CsHgBiF6 (P3)

This crystal was derived from NaHgBiF6 (P3; itself a constructed crystal) by replacing Na by Cs.

How was it computed?
Our DFT code relaxed the cell in PBEsol, with our DFT code's soft PAW datasets, plane waves to 420 eV, Gaussian smearing of 0.02 eV. That geometry also served for G0W0@HSE06 (VASP). A copy was also relaxed with the machine-learned potential SevenNet-l3i5.

Computing times, on virtual CPUs of a shared AMD EPYC server
Method | k-points | One run
PBEsol (our DFT code) | 5×5×7 | 31 s on 1 CPU
r2SCAN (our DFT code) | 5×5×7 | 36 s on 1 CPU
HSE06 (VASP) | 3×3×4 | not given
DD-RSH-CAM (our DFT code) | 3×3×4 | 79 s on 1 CPU
G0W0@HSE06 (VASP) | 2×2×3 | not given
evGW@r2SCAN (VASP) | 2×2×3 | not given
G0W0+BSE (VASP) | 5×5×7 | not given
SevenNet-l3i5 | n/a | under 1 s on 1 CPU
One run is the wall time to compute the 9-atom cell from scratch, at fixed geometry with those k-points, plus any analysis of its bands, orbitals and charges, which differs between methods. One run of DD-RSH-CAM (our DFT code) leaves out the run for its permittivity. The time of a method with +BSE in its name includes its semilocal bands and screening, but not the run whose gap it borrows.

An atom moved by 0.9 Å as the cell relaxed, so its bonds may not be those that it was built with. The relaxed crystal lies within 0.1 Å of the higher symmetry P-6. In a test of crystals so near a higher symmetry, about one in twenty had stopped over 1 meV per atom short of its minimum. The G0W0@HSE06 k-mesh misses a band edge, which was reached by a step of 0.17 eV along the PBEsol bands. Spin-orbit coupling is left out of the properties listed below, though the crystal holds Bi and Hg.

What does the calculation predict?
Property | Method and value
Band gap (eV) | PBEsol gives 2.62, G0W0@HSE06 gives 5.50
Formation energy (eV/atom) | PBEsol gives −2.162, SevenNet-l3i5 gives −2.195
Volume per atom (Å³) | PBEsol gives 15.62, SevenNet-l3i5 gives 16.53
Bulk modulus (GPa) | PBEsol gives 58

In PBEsol the gap is indirect; the valence edge is mainly F p and Bi s; the conduction edge is mainly Hg s and F p. evGW@r2SCAN tends to overestimate gaps. The self-consistent evGW@r2SCAN in the program VASP gives a band gap of 5.85 eV. Excitons were added by the Bethe-Salpeter equation (G0W0+BSE, in VASP), on r2SCAN bands moved rigidly to the gap of G0W0@HSE06. In tests, such excitons' binding energies lay 10 to 90% above those of published calculations. The ions are held still. In a polar crystal their screening weakens the real binding, at times severalfold if it is well under 1 eV. The equation's k-mesh and limited bands can put its refractive index 5% off, or 10% near the absorption edge. Too narrow a borrowed gap puts the excitons too low by as much, and an index too high. In G0W0+BSE, the lowest direct exciton's binding energy is 1.69 eV, the lowest bright exciton's energy is 4.99 eV and the mean refractive index at 589 nm is 1.77. The binding energy counts from the smallest direct gap, and that exciton is dark or weak.

What is known of its stability?
At 0 K, PBEsol finds a vibration that is very soft or unstable.

Where are the atoms?
data_CsHgBiF6
_symmetry_space_group_name_H-M 'P3'
_symmetry_Int_Tables_number 143
_cell_length_a 6.776
_cell_length_b 6.776
_cell_length_c 3.535
_cell_angle_alpha 90
_cell_angle_beta 90
_cell_angle_gamma 120
loop_
_atom_site_label
_atom_site_fract_x
_atom_site_fract_y
_atom_site_fract_z
F1 0.1429 0.4018 0.769
F2 0.6137 0.0789 0.2718
Cs1 0 0 0.2671
Hg1 0.6667 0.3333 0.7716
Bi1 0.3333 0.6667 0.2801